Relaxed structures: amorphous SiO2/HfO2 with an oxide layer of 75% Ac and 25% Cs

Each slab has the added oxide between SiO2 below and HfO2 above. Learned potentials melted, quenched and relaxed it. DFT then relaxed only its middle, for up to 12 steps.

A slab (Ac6Cs2Hf24O106Si24), relaxed in r2SCAN:
162
Lattice="10.5 0 0 0 10.5 0 0 0 30" pbc="T T F"
O 2.17 0.05 5.224
O 4.675 0.869 5.25
O 9.89 1.242 5.184
O 7.197 1.579 5.427
O 4.207 8.718 5.586
O 5.341 3.475 5.705
Si 0.76 0.581 5.877
Si 3.661 10.243 5.854
Si 5.706 1.906 5.97
O 4.379 6.017 5.964
O 2.787 3.875 6.066
Si 8.631 1.666 6.177
Si 4.265 4.461 6.419
Si 4.683 7.5 6.576
O 0.191 9.733 6.584
O 0.354 4.46 6.735
O 1.183 1.843 6.802
O 8.65 3.185 6.766
O 6.298 7.531 6.838
Si 1.56 3.396 7.014
O 8.454 5.859 7.141
O 8.646 0.603 7.419
Si 9.352 4.511 7.37
O 3.704 10.429 7.48
O 5.608 1.663 7.587
Si 7.62 7.162 7.725
O 8.622 8.437 7.722
Si 9.533 9.768 7.726
O 3.813 7.754 7.932
O 4.452 4.374 8.043
Si 4.726 0.668 8.51
O 2.054 3.38 8.559
O 9.582 4.357 8.966
Si 3.56 3.432 9.148
O 7.009 6.664 9.136
O 10.165 10.132 9.196
O 3.995 1.826 9.427
O 5.717 10.25 9.412
O 1.778 7.398 9.516
Si 3.351 7.803 9.477
O 4.33 6.561 10.049
O 8.063 9.238 10.195
Si 5.933 6.643 10.317
Si 9.919 4.91 10.441
O 10.04 6.524 10.352
O 3.53 9.06 10.441
O 3.401 4.015 10.641
Si 6.543 9.524 10.611
Si 9.504 9.823 10.655
Si 0.805 7.415 10.825
O 0.78 4.291 11.009
O 5.998 8.084 11.067
O 0.093 8.831 11.313
O 8.714 4.595 11.447
O 6.241 5.538 11.425
Si 2.144 3.745 11.699
O 9.103 0.326 11.894
O 6.514 10.377 11.981
O 1.966 2.21 12.072
O 1.565 7.002 12.147
Ac 3.56 0.478 12.198
Si 7.538 5.163 12.406
Ac 3.963 7.092 12.825
Si 7.846 0.024 12.984
O 2.519 4.674 12.983
O 5.039 2.046 13.09
O 7.043 3.849 13.163
O 7.889 6.425 13.308
O 2.834 9.2 13.635
O 7.528 1.373 13.822
Si 6.34 2.55 13.802
O 8.235 9.309 13.952
Ac 0.555 8.086 14.232
O 5.516 8.182 14.289
Cs 10.419 2.168 14.375
Si 2.08 5.026 14.562
O 0.47 5.359 14.686
O 2.832 6.427 14.833
Hf 7.213 7.506 15.035
O 2.52 3.691 15.329
O 6.143 2.991 15.362
O 6.568 5.671 15.575
O 9.231 7.287 15.843
O 8.574 3.964 15.905
O 3.96 0.919 16.051
Si 6.97 4.206 16.089
Ac 3.879 9.066 16.051
O 1.524 8.651 16.279
Hf 9.78 5.457 16.406
Hf 2.958 2.402 16.752
O 6.452 8.103 16.911
Cs 7.234 0.676 17.012
O 1.228 1.679 17.189
O 0.913 5.066 17.365
O 6.647 4.037 17.655
O 3.687 3.478 18.279
Ac 0.615 8.088 18.392
O 9.373 6.115 18.55
O 4.764 9.566 18.586
O 9.764 2.961 18.702
O 4.295 6.638 18.676
Hf 5.934 7.96 18.833
O 10.06 10.226 18.8
Hf 5.229 4.763 18.863
Hf 0.598 1.482 19.11
Hf 0.4 4.612 19.27
O 2.589 0.974 19.5
O 6.7 5.989 19.73
O 7.689 8.396 19.658
O 1.504 6.165 19.85
O 7.384 0.628 19.878
O 1.556 3.192 20.043
O 5.56 3.186 19.961
O 2.329 8.614 20.018
Ac 7.863 2.873 20.264
Hf 3.757 9.985 20.279
Hf 3.557 2.768 20.362
Hf 8.537 6.603 20.384
Hf 8.821 10.01 20.427
Hf 3.234 6.762 20.486
O 4.042 4.875 20.758
O 9.955 1.199 20.933
O 9.598 4.862 20.883
O 9.834 8.136 20.908
O 4.79 8.204 20.898
O 4.593 1.167 21.043
O 3.376 2.987 22.581
O 8.627 2.981 22.577
O 3.369 6.497 22.585
O 8.621 6.491 22.578
O 3.367 9.994 22.582
O 8.617 9.992 22.576
O 0.654 2.989 22.77
O 5.904 2.989 22.769
O 0.647 6.491 22.777
O 5.896 6.492 22.779
O 0.645 9.992 22.776
O 5.895 9.99 22.778
Hf 4.783 1.241 23.065
Hf 10.033 1.241 23.062
Hf 4.787 4.738 23.066
Hf 10.038 4.737 23.061
Hf 4.78 8.242 23.07
Hf 10.032 8.242 23.062
Hf 2.12 2.989 24.164
Hf 7.371 2.986 24.161
Hf 2.118 6.491 24.167
Hf 7.371 6.489 24.163
Hf 2.116 9.992 24.166
Hf 7.368 9.99 24.163
O 3.411 1.242 24.539
O 8.661 1.236 24.535
O 3.415 4.74 24.535
O 8.666 4.735 24.529
O 3.409 8.246 24.543
O 8.662 8.241 24.533
O 0.969 1.244 24.591
O 6.221 1.242 24.59
O 0.974 4.738 24.59
O 6.226 4.737 24.59
O 0.969 8.242 24.59
O 6.221 8.24 24.593

A slab (Ac6Cs2Hf24O106Si24), relaxed in r2SCAN:
162
Lattice="10.5 0 0 0 10.5 0 0 0 30" pbc="T T F"
O 2.688 8.373 5.188
O 5.634 8.903 5.227
O 8.114 7.74 5.285
O 8.917 5.226 5.52
O 0.233 7.231 5.509
O 9.83 2.774 5.732
O 7.098 3.295 5.936
O 2.514 5.866 5.857
Si 9.237 6.753 5.948
Si 4.132 8.754 5.889
O 1.936 1.716 6.008
Si 1.753 7.309 6.035
Si 7.04 8.724 6.032
O 4.581 2.198 6.197
Si 8.638 3.799 6.233
O 4.945 4.82 6.178
O 7.721 10.191 6.251
O 3.812 10.216 6.497
O 10.269 0.332 6.604
Si 0.407 1.832 6.559
Si 5.612 3.394 6.601
Si 3.354 1.25 6.709
Si 3.883 5.871 6.753
O 4.424 7.41 6.777
Si 8.854 0.055 7.363
O 9.16 6.843 7.571
O 6.888 8.104 7.553
O 1.863 7.658 7.654
O 8.757 3.938 7.86
O 0.353 2.418 8.098
O 8.46 1.379 8.213
O 5.71 3.415 8.206
O 3.043 1.366 8.277
O 3.432 5.638 8.308
Si 8.254 7.881 8.425
O 9.001 9.326 8.408
Si 9.342 2.672 8.691
Si 2.546 6.866 8.933
Si 5.447 4.116 9.643
O 1.334 6.149 9.756
O 7.654 7.328 9.813
Si 3.125 0.919 9.867
O 3.548 7.505 10.024
O 2.788 9.826 10.1
O 6.759 4.875 10.156
O 10.263 8.292 10.19
O 9.522 2.64 10.251
O 4.678 1.087 10.4
O 4.108 3.992 10.38
O 9.436 5.651 10.376
Si 0.061 6.826 10.578
O 1.935 1.58 10.693
Si 7.848 5.996 10.761
Ac 9.546 0.05 10.971
O 7.158 0.05 10.99
Ac 1.242 3.769 11.028
Si 3.464 8.739 11.09
Si 5.664 0.262 11.446
O 4.875 9.305 11.651
O 0.512 6.766 12.159
O 7.761 6.232 12.331
O 2.692 8.191 12.428
O 9.888 3.992 12.618
O 0.495 9.505 12.761
O 5.63 1.055 12.905
O 9.747 1.368 12.944
O 7.548 2.907 12.982
Si 1.144 8.074 13.035
O 2.233 3.295 13.143
O 4.916 3.597 13.266
Si 9.14 2.778 13.385
Si 6.091 2.489 13.544
Si 3.495 3.423 14.1
Cs 5.192 6.673 14.083
Ac 9.427 5.849 14.19
Ac 1.323 0.956 14.302
O 0.807 7.543 14.516
O 3.522 2.065 15.024
O 9.452 3.054 14.985
O 6.228 2.453 15.156
O 3.35 4.524 15.285
O 8.232 7.609 15.599
O 9.976 0.426 15.839
O 7.374 4.87 15.764
O 2.292 9.698 15.81
Cs 6.799 10.247 16.118
Si 6.706 3.482 16.365
O 1.336 2.42 16.577
Ac 10.458 8.696 16.698
Hf 3.16 3.176 16.827
Hf 9.759 2.101 16.909
O 10.013 6.016 16.965
O 7.771 2.537 17.103
Hf 7.87 6.41 17.107
O 5.371 3.869 17.26
Hf 2.969 10.234 17.52
O 5.999 6.644 17.713
O 3.893 1.445 17.841
O 2.321 4.434 18.308
O 1.266 0.06 18.351
O 9.084 0.741 18.376
O 8.562 7.926 18.362
O 1.524 7.437 18.51
O 10.151 3.676 18.599
O 7.656 4.687 18.647
Hf 0.537 5.564 18.572
O 3.905 9.143 18.908
Hf 5.752 5.216 19.029
O 4.718 3.502 19.85
O 4.124 6.112 19.896
Hf 2.843 7.717 19.977
Hf 8.813 3.876 20.081
O 9.634 5.867 20.062
Hf 0.731 0.53 20.19
Hf 8.326 0.581 20.175
Ac 4.599 1.116 20.23
Hf 2.959 4.262 20.242
Hf 8.38 7.63 20.271
O 9.801 9.649 20.469
O 9.825 2.011 20.578
O 2.17 2.306 20.629
O 7.176 2.295 20.62
O 7.127 9.432 20.648
O 1.756 5.886 20.686
O 7.004 6.172 20.651
O 2.013 9.5 20.783
O 3.205 0.669 22.355
O 8.454 0.67 22.354
O 3.2 4.179 22.352
O 8.451 4.171 22.355
O 3.206 7.671 22.352
O 8.455 7.673 22.352
O 0.678 0.672 22.55
O 5.928 0.671 22.546
O 0.675 4.172 22.55
O 5.925 4.172 22.549
O 0.681 7.674 22.544
O 5.93 7.673 22.552
Hf 1.791 2.423 22.839
Hf 7.042 2.422 22.838
Hf 1.794 5.923 22.836
Hf 7.042 5.922 22.838
Hf 1.797 9.423 22.838
Hf 7.047 9.422 22.839
Hf 4.462 0.67 23.936
Hf 9.709 0.67 23.938
Hf 4.454 4.172 23.936
Hf 9.705 4.171 23.938
Hf 4.459 7.672 23.938
Hf 9.712 7.672 23.934
O 3.165 2.428 24.307
O 8.414 2.423 24.311
O 3.162 5.925 24.313
O 8.415 5.925 24.309
O 3.17 9.421 24.312
O 8.421 9.424 24.312
O 0.355 2.421 24.365
O 5.605 2.421 24.361
O 0.355 5.923 24.36
O 5.604 5.921 24.363
O 0.362 9.421 24.361
O 5.611 9.424 24.364

A slab (Ac6Cs2Hf24O106Si24), relaxed in r2SCAN:
162
Lattice="10.5 0 0 0 10.5 0 0 0 30" pbc="T T F"
O 8.064 9.692 5.134
O 6.904 7.275 5.375
O 8.141 2.042 5.575
O 1.685 6.778 5.645
O 9.667 7.594 5.649
O 1.143 9.414 5.639
O 4.306 6.373 5.771
Si 8.178 8.204 5.839
O 1.596 1.596 5.953
O 2.412 4.269 6.013
Si 8.206 0.493 6.129
Si 0.683 7.931 6.173
O 10.346 3.455 6.327
Si 2.838 5.842 6.298
Si 5.647 7.048 6.427
Si 0.858 0.258 6.521
O 9.749 0.4 6.643
Si 1.409 3.101 6.586
Si 8.802 3.103 6.652
O 8.108 4.556 6.827
O 6.993 0.261 7.223
O 5.395 8.51 7.157
O 7.948 8.412 7.46
O 6.148 6.028 7.575
O 0.767 7.976 7.803
O 2.857 6.079 7.893
Si 6.639 9.309 7.892
O 8.52 2.298 8.048
O 1.36 10.481 8.043
Si 7.375 5.182 8.144
O 1.627 2.932 8.173
Si 0.899 9.18 8.894
O 6.852 3.969 9.078
Si 7.567 2.55 9.328
O 8.094 6.145 9.269
Si 3.007 5.756 9.45
O 6.557 9.382 9.472
O 6.456 1.485 9.593
Si 1.758 3.186 9.746
O 3.002 4.197 9.842
O 2.292 8.972 9.782
O 4.351 0.192 9.91
O 4.455 6.311 9.871
O 10.228 9.234 9.984
Si 5.936 0.141 10.325
O 0.331 3.816 10.288
O 1.811 6.365 10.357
O 2.152 1.918 10.635
O 8.502 2.589 10.675
Si 3.433 9.623 10.694
Si 7.929 6.373 10.879
O 4.543 8.551 11.224
Si 9.552 3.698 11.25
Si 4.787 6.964 11.295
O 8.854 7.547 11.438
O 6.39 6.573 11.504
O 8.653 5.03 11.551
Si 10.005 8.73 11.553
O 6.333 0.078 11.836
Si 1.825 6.612 11.977
O 2.903 10.386 12.038
Si 2.723 1.508 12.106
O 0.912 7.997 12.11
O 3.521 6.597 12.337
O 9.502 9.862 12.522
O 3.995 2.328 12.654
O 9.867 3.116 12.723
O 1.228 5.549 12.987
O 1.515 1.725 13.126
Ac 7.865 1.239 13.218
Si 0.331 2.414 13.905
Si 4.567 2.445 14.247
O 5.832 1.485 14.406
Ac 9.398 5.414 14.45
O 9.934 1.282 14.602
Cs 5.167 9.092 14.574
O 4.825 3.98 14.697
O 0.582 3.56 14.991
Cs 1.187 9.432 14.965
O 3.323 1.875 15.143
O 8.144 3.143 15.125
Ac 2.597 5.263 15.278
O 0.37 6.559 15.807
O 7.776 6.28 15.976
O 3.747 7.03 16.193
Hf 9.518 2.272 16.488
Ac 6.628 4.318 16.685
O 0.864 1.496 16.815
Hf 2.702 1.784 17.009
O 8.742 0.612 17.292
O 9.243 4.109 17.258
O 3.581 0.038 17.435
O 3.221 3.761 17.399
Ac 9.377 7.165 17.717
Ac 4.088 7.655 18.369
O 7.503 2.879 18.713
O 0.342 9.296 18.76
O 5.067 5.388 18.927
O 5.643 9.475 18.921
O 5.139 2.194 19.036
O 0.054 5.504 19.004
Hf 9.353 0.163 19.096
O 7.799 5.761 19.078
O 10.158 2.203 19.169
Hf 4.218 0.37 19.32
O 2.616 1.84 19.285
Hf 3.908 3.755 19.307
Hf 9.083 4.053 19.337
O 8.307 8.882 19.415
O 2.279 7.153 19.855
O 3.049 9.605 20.216
O 7.908 0.65 20.497
Hf 6.686 2.28 20.486
O 2.382 4.083 20.51
Hf 6.451 5.542 20.522
Hf 1.236 8.961 20.506
Hf 1.097 2.287 20.558
Hf 1.14 5.737 20.597
Hf 6.761 9.325 20.551
O 5.795 7.452 20.913
O 0.298 0.374 20.963
O 5.208 3.893 21.036
O 7.774 3.963 20.972
O 5.402 0.489 21.07
O 10.44 3.927 21.081
O 0.03 7.407 21.132
O 1.267 2.185 22.71
O 6.522 2.181 22.718
O 1.271 5.68 22.71
O 6.522 5.675 22.715
O 1.267 9.178 22.709
O 6.516 9.184 22.717
O 3.992 2.181 22.903
O 9.243 2.185 22.914
O 3.995 5.681 22.911
O 9.243 5.684 22.907
O 3.991 9.184 22.912
O 9.237 9.181 22.901
Hf 5.107 0.433 23.201
Hf 10.352 0.431 23.19
Hf 5.109 3.93 23.198
Hf 10.358 3.935 23.195
Hf 5.105 7.432 23.198
Hf 10.357 7.434 23.191
Hf 2.519 2.18 24.294
Hf 7.771 2.182 24.305
Hf 2.519 5.68 24.297
Hf 7.772 5.681 24.299
Hf 2.516 9.181 24.296
Hf 7.77 9.18 24.298
O 1.22 0.431 24.662
O 3.661 0.435 24.722
O 6.473 0.435 24.677
O 8.915 0.427 24.718
O 1.221 3.936 24.672
O 3.663 3.927 24.717
O 6.474 3.931 24.676
O 8.917 3.936 24.723
O 1.224 7.433 24.666
O 3.665 7.43 24.722
O 6.476 7.431 24.668
O 8.918 7.434 24.719

A slab (Ac6Cs2Hf24O106Si24), relaxed in r2SCAN:
162
Lattice="10.5 0 0 0 10.5 0 0 0 30" pbc="T T F"
O 3.106 8.949 5.153
O 0.48 10.253 5.182
O 5.95 8.423 5.304
O 4.925 0.256 5.633
O 8.492 9.428 5.741
Si 4.584 9.181 5.831
O 8.967 1.576 5.882
Si 1.683 9.349 5.876
O 7.892 6.78 5.979
Si 9.61 0.079 6.06
Si 7.364 8.308 6.148
O 0.907 7.991 6.269
O 6.48 2.259 6.397
O 8.209 4.13 6.572
O 10.202 5.732 6.692
Si 5.309 1.259 6.838
Si 8.014 2.541 6.804
Si 8.597 5.654 6.923
O 3.987 2.076 7.206
O 2.145 10.183 7.188
Si 0.682 6.831 7.348
O 4.511 8.769 7.425
O 10.131 0.107 7.618
O 2.105 6.207 7.719
O 7.072 8.589 7.732
O 5.833 0.377 8.1
Si 1.116 0.447 8.181
O 1.533 2.036 8.166
O 8.243 2.182 8.376
Si 3.064 2.583 8.404
Si 5.747 9.278 8.37
O 3.358 4.165 8.472
O 8.265 6.064 8.473
O 0.012 7.313 8.752
Si 2.675 5.5 9.039
Si 10.135 5.714 9.559
O 1.563 10.294 9.574
O 5.173 8.592 9.738
Si 8.863 2.61 9.809
O 9.423 4.141 9.773
O 1.223 5.2 9.784
O 3.545 2.127 9.914
O 3.68 6.392 9.909
O 7.319 9.862 10.241
O 10.047 1.576 10.38
Ac 7.39 7.445 10.63
Si 4.161 7.723 10.714
O 7.613 2.151 10.786
O 9.744 6.463 10.965
Si 1.974 9.951 11.064
O 2.835 8.579 11.16
Si 7.365 0.579 11.279
Si 3.26 2.132 11.504
O 2.854 0.588 11.826
Si 10.091 0.799 11.844
O 2.095 3.203 11.927
O 5.16 7.293 11.869
O 0.573 9.988 11.878
O 8.646 0.264 12.258
O 6.096 0.575 12.282
O 4.465 2.516 12.502
Si 9.583 5.919 12.505
O 10.307 4.462 12.7
O 8.01 5.859 12.702
O 0.069 1.895 12.937
Si 0.918 3.289 13.045
Si 5.619 1.695 13.368
O 10.369 7.012 13.418
O 6.67 2.787 13.867
Cs 4.752 5.168 13.922
Cs 3.196 9.006 14.322
O 4.996 0.894 14.638
O 1.278 3.455 14.585
Ac 8.615 3.618 14.851
Si 9.939 7.477 14.932
O 9.39 9.02 14.861
O 9.114 1.263 15.498
O 8.873 6.413 15.51
O 0.79 7.43 15.851
Si 9.397 10.25 15.975
O 3.601 6.089 16.58
O 0.439 10.332 16.556
Hf 5.116 1.046 16.652
Ac 1.351 2.129 16.665
O 7.276 4.352 16.832
O 3.869 2.497 16.873
O 4.238 9.874 17.125
O 8.431 9.574 17.195
O 7 1.363 17.308
Hf 2.08 6.92 17.257
O 9.917 3.569 17.494
Ac 7.588 6.808 17.526
Hf 7.906 3.008 18.135
Ac 4.173 4.363 18.525
O 2.415 8.325 18.596
O 1.798 3.186 18.816
O 1.821 5.795 18.882
O 5.687 6.176 18.873
O 9.506 6.207 18.867
Ac 0.254 9.712 18.931
Hf 7.343 10.284 18.941
O 2.321 0.572 19.019
O 5.382 0.728 19.004
O 9.02 1.128 18.956
Hf 3.93 9.749 19.225
Hf 0.191 4.417 19.333
O 6.288 3.172 19.38
O 5.945 8.792 19.352
O 8.528 8.748 19.735
O 8.8 3.66 19.886
Hf 2.163 1.929 20.541
O 3.844 3.034 20.604
Hf 2.184 7.049 20.612
Hf 5.532 7.104 20.584
Hf 5.47 1.887 20.67
Hf 9.267 7.109 20.67
O 0.55 8.194 20.737
O 3.785 8.326 20.707
Hf 9.328 1.936 20.778
O 0.498 3.093 20.905
O 7.373 0.788 20.958
O 3.903 5.83 21.044
O 3.899 0.503 21.096
O 0.378 0.592 21.065
O 0.384 5.71 21.101
O 7.4 6.307 21.096
O 2.145 1.746 22.758
O 5.646 1.745 22.762
O 9.146 1.746 22.762
O 2.147 6.997 22.767
O 5.646 6.993 22.765
O 9.15 6.997 22.764
O 2.15 4.47 22.957
O 5.649 4.467 22.958
O 9.15 4.47 22.962
O 2.15 9.718 22.96
O 5.65 9.717 22.956
O 9.148 9.718 22.958
Hf 0.398 0.333 23.243
Hf 3.9 0.331 23.242
Hf 7.4 0.333 23.245
Hf 0.399 5.585 23.249
Hf 3.9 5.584 23.247
Hf 7.399 5.582 23.246
Hf 2.149 2.995 24.344
Hf 5.648 2.995 24.348
Hf 9.149 2.995 24.348
Hf 5.649 8.246 24.348
Hf 9.148 8.246 24.349
Hf 2.148 8.247 24.352
O 0.398 1.7 24.715
O 3.898 1.699 24.712
O 7.399 1.699 24.719
O 0.398 6.951 24.723
O 3.9 6.95 24.72
O 7.399 6.95 24.718
O 0.401 4.14 24.771
O 3.899 4.141 24.772
O 7.397 4.14 24.773
O 0.398 9.394 24.771
O 3.9 9.392 24.772
O 7.397 9.391 24.773

A slab (Ac6Cs2Hf24O106Si24), relaxed in r2SCAN:
162
Lattice="10.5 0 0 0 10.5 0 0 0 30" pbc="T T F"
O 5.563 3.87 5.18
O 8.309 4.967 5.194
O 2.836 3.386 5.414
O 0.028 6.51 5.453
O 0.514 9.245 5.569
O 0.252 3.848 5.677
O 1.137 1.319 5.871
Si 7.028 4.199 5.881
Si 9.777 5.136 5.915
O 6.629 0.207 6.074
O 9.182 0.542 6.093
O 7.637 2.713 6.09
Si 4.324 3.213 6.056
O 4.456 1.588 6.184
Si 1.472 2.885 6.15
O 4.326 9.26 6.233
Si 0.607 7.782 6.283
Si 0.201 0.11 6.404
Si 5.103 0.162 6.626
Si 7.81 1.194 6.589
O 2.194 7.564 6.601
O 6.644 5.121 7.176
Si 3.623 8.075 7.172
O 4.559 6.758 7.386
O 4.365 4.037 7.478
O 9.522 5.233 7.503
O 10.154 7.907 7.607
O 1.792 2.909 7.742
Si 5.218 5.362 7.945
O 0.399 10.289 8.026
O 5.194 0.178 8.233
O 7.838 1.337 8.191
O 3.38 8.829 8.598
Si 10.381 8.952 8.839
Si 9.438 5.014 9.056
Si 0.983 2.945 9.166
O 8.315 3.871 9.177
Si 4.154 10.083 9.292
O 3.111 0.824 9.431
O 10.108 2.041 9.425
Si 8.439 2.265 9.381
O 0.394 4.436 9.526
O 5.16 5.475 9.512
O 8.963 8.822 9.72
O 0.999 8.508 9.919
O 9.264 6.238 10.066
O 4.884 2.745 10.373
O 2.088 2.883 10.354
Si 3.453 1.988 10.509
O 6.879 7.14 10.469
Si 8.438 7.543 10.637
O 7.519 2.077 10.71
O 4.932 9.909 10.707
Si 5.893 5.902 10.881
O 6.657 4.546 11.346
Si 6.223 2.952 11.366
Si 1.614 8.217 11.416
O 2.155 6.67 11.494
O 2.803 9.217 11.742
O 3.463 1.229 11.929
O 4.813 6.403 11.954
Si 4.053 10.165 12.108
O 8.662 7.654 12.227
Ac 0.606 4.359 12.322
O 0.497 8.52 12.52
O 2.967 4.524 12.646
Si 3.331 6.109 12.61
O 5.924 2.466 12.826
O 1.176 1.982 13.204
Cs 7.802 0.283 13.308
Si 9.88 7.708 13.398
O 4.738 10.165 13.507
O 10.423 6.219 13.737
O 3.113 6.901 13.961
Ac 3.871 2.42 14.199
O 9.601 3.231 14.154
Si 0.458 2.43 14.556
O 9.422 8.575 14.648
O 4.684 4.467 15.007
O 1.571 3.567 15.106
Cs 5.726 8.022 15.284
O 0.271 1.538 15.911
Ac 1.902 6.089 15.917
Ac 8.492 3.987 16.353
O 7.483 10.483 16.402
Ac 9.769 9.747 16.796
O 6.007 2.67 16.942
Hf 4.992 4.471 16.891
O 2.968 1.508 17.087
O 6.746 5.591 17.101
Hf 1.468 2.932 17.196
O 0.231 4.614 17.2
O 3.018 4.12 17.319
O 3.948 6.527 17.289
O 0.198 7.393 17.315
Hf 6.937 1.087 17.898
O 8.609 2.187 17.859
O 8.74 4.867 18.771
O 1.791 10.129 18.81
O 5.123 10.445 18.774
Hf 3.315 0.923 18.915
Hf 10.321 6.239 18.861
O 8.537 10.245 18.914
O 5.214 4.756 19.039
Hf 7.057 5.937 19.112
O 1.062 2.662 19.188
O 1.834 5.676 19.198
Hf 3.807 6.353 19.232
O 8.449 7.389 19.291
O 5.656 7.435 19.504
O 6.607 2.227 19.863
O 3.575 2.609 20.053
Ac 9.033 2.788 20.201
O 0.208 7.861 20.163
O 3.313 8.007 20.234
Hf 1.877 4.052 20.424
Hf 8.853 9.064 20.409
Hf 5.144 9.171 20.384
Hf 1.644 9.168 20.507
Hf 5.334 3.484 20.643
O 0.059 4.769 20.872
O 6.934 4.882 20.906
O 3.49 10.407 20.898
O 3.614 5.035 20.959
O 6.979 9.712 20.986
O 10.442 10.33 20.957
O 1.746 1.505 22.529
O 5.251 1.502 22.529
O 8.749 1.506 22.53
O 1.755 6.755 22.543
O 5.254 6.754 22.543
O 8.757 6.759 22.549
O 1.75 4.228 22.734
O 5.253 4.227 22.731
O 8.753 4.231 22.738
O 1.755 9.475 22.726
O 5.253 9.473 22.727
O 8.754 9.478 22.735
Hf 0.005 0.093 23.011
Hf 3.504 0.091 23.009
Hf 7.002 0.091 23.013
Hf 0.003 5.346 23.03
Hf 3.503 5.343 23.023
Hf 7.002 5.345 23.028
Hf 1.749 2.753 24.117
Hf 5.251 2.753 24.116
Hf 8.75 2.753 24.119
Hf 1.756 8.008 24.125
Hf 5.254 8.007 24.125
Hf 8.756 8.01 24.131
O 3.501 1.46 24.481
O 6.999 1.458 24.486
O 10.498 1.458 24.486
O 3.501 3.901 24.547
O 0.011 6.712 24.506
O 3.506 6.712 24.498
O 7.004 6.712 24.503
O 0.008 9.156 24.545
O 3.504 9.157 24.545
O 7.002 9.155 24.547
O 0.001 3.9 24.552
O 6.999 3.9 24.55

A slab (Ac6Cs2Hf24O106Si24), relaxed in r2SCAN:
162
Lattice="10.5 0 0 0 10.5 0 0 0 30" pbc="T T F"
O 8.124 0.929 5.24
O 9.106 3.44 5.441
O 7.974 6.078 5.384
O 0.269 1.223 5.512
O 7.489 8.835 5.457
O 5.513 0.102 5.553
Si 9.298 1.867 5.878
Si 7.098 10.354 5.902
O 2.879 0.58 6.052
O 4.642 2.486 6.145
Si 7.268 7.373 6.138
Si 8.251 4.642 6.163
O 5.643 7.14 6.177
O 1.047 9.253 6.317
Si 1.318 0.357 6.433
Si 4.408 0.924 6.437
O 6.774 4.021 6.363
O 4.247 4.987 6.4
O 2.831 7.26 6.496
Si 5.257 3.793 6.831
Si 4.265 6.544 6.82
Si 1.547 7.996 7.223
O 7.22 0.104 7.514
O 9.171 1.807 7.498
O 0.276 7.023 7.506
O 9.016 5.047 7.552
O 8.074 7.434 7.571
O 4.71 0.629 8.027
O 1.049 0.831 7.97
Si 9.333 6.546 8.126
O 5.75 8.758 8.33
O 5.366 3.629 8.444
O 4.401 6.579 8.442
O 2.059 8.61 8.631
Si 6.03 10.327 8.568
Si 10.263 1.562 8.651
O 2.837 3.448 9.004
O 0.241 3.084 9.081
Si 5.234 7.604 9.335
Si 4.338 3.724 9.71
O 9.183 6.573 9.74
O 9.863 0.811 10.022
Si 1.553 3.224 10.003
O 6.415 0.186 10.078
O 6.461 6.874 10.063
Si 2.5 8.278 10.117
O 4.136 8.229 10.381
O 4.032 5.154 10.467
O 1.946 6.817 10.488
Si 7.95 7.232 10.603
O 8.162 8.815 10.586
O 1.48 1.943 11.005
O 4.85 2.839 10.979
O 1.523 4.46 11.083
O 1.922 9.378 11.092
Si 2.703 5.598 11.261
Si 7.197 9.933 11.314
Si 0.02 1.322 11.446
O 8.233 0.386 12.076
O 8.055 6.604 12.089
O 9.576 2.458 12.166
O 6.133 4.789 12.177
O 6.23 9.265 12.363
Si 5.482 3.308 12.464
O 0.386 0.234 12.595
Si 1.411 9.435 12.645
O 6.785 2.364 12.799
O 2.907 6 12.787
Si 8.278 1.759 12.984
Ac 10.385 5.784 13.038
O 0.462 8.195 13.048
Si 7.183 5.581 13.126
Ac 4.429 8.059 13.284
O 2.669 9.678 13.587
O 4.471 3.367 13.697
O 8.323 4.679 13.756
O 6.361 6.534 14.145
O 8.704 1.313 14.444
Ac 9.47 9.364 14.838
Cs 1.568 1.863 14.921
O 0.919 4.844 14.857
Ac 3.39 5.052 15.358
O 9.446 6.794 15.386
O 3.862 7.338 15.462
O 0.826 9.81 15.965
Cs 6.744 2.36 16.133
Hf 0.035 5.519 16.508
Ac 6.971 6.878 16.512
O 8.194 9.103 16.899
O 5.349 4.855 17.015
O 1.392 6.717 17.128
Ac 2.527 8.719 17.086
O 1.681 4.014 17.239
O 8.744 4.772 17.335
O 5.288 8.68 17.573
Hf 8.769 9.719 18.644
O 10.229 0.562 18.707
O 7.064 0.673 18.78
O 3.699 0.277 18.866
O 3.526 5.901 18.91
O 6.959 6.056 18.944
Hf 5.244 4.726 18.952
Hf 2.005 4.425 19.064
Hf 5.486 9.795 19.095
O 0.083 5.307 19.193
Hf 8.579 4.63 19.286
O 9.713 8.101 19.278
O 3.9 3.29 19.406
O 6.766 3.48 19.523
O 7.287 8.877 19.811
O 1.561 2.727 20.024
O 1.859 8.057 20.013
O 9.086 2.893 20.203
Hf 3.363 1.527 20.348
Hf 0.064 1.43 20.405
Hf 0.209 6.938 20.43
Hf 7.246 1.743 20.461
O 4.987 8.316 20.464
Hf 3.428 7.053 20.561
Hf 6.828 7.169 20.601
O 5.34 0.83 20.909
O 8.68 5.98 20.941
O 1.776 0.425 21.034
O 8.763 0.432 20.994
O 1.879 5.643 21.023
O 5.27 5.751 20.961
O 0.029 1.694 22.632
O 3.529 1.701 22.629
O 7.029 1.701 22.631
O 0.033 6.943 22.636
O 3.53 6.952 22.633
O 7.029 6.953 22.636
O 0.031 4.418 22.826
O 3.53 4.426 22.829
O 7.033 4.427 22.824
O 0.03 9.668 22.817
O 3.531 9.674 22.831
O 7.029 9.674 22.829
Hf 1.779 0.288 23.11
Hf 5.279 0.291 23.116
Hf 8.781 0.29 23.111
Hf 1.78 5.539 23.119
Hf 5.281 5.543 23.114
Hf 8.784 5.541 23.117
Hf 0.029 2.95 24.217
Hf 3.529 2.953 24.215
Hf 7.03 2.957 24.213
Hf 0.03 8.205 24.215
Hf 3.529 8.203 24.22
Hf 7.029 8.206 24.22
O 1.778 1.658 24.582
O 5.277 1.663 24.585
O 8.779 1.66 24.584
O 1.778 4.1 24.647
O 5.282 4.103 24.639
O 8.78 4.102 24.644
O 1.782 6.91 24.59
O 5.278 6.912 24.588
O 8.78 6.912 24.589
O 1.775 9.352 24.641
O 5.28 9.354 24.648
O 8.784 9.355 24.64
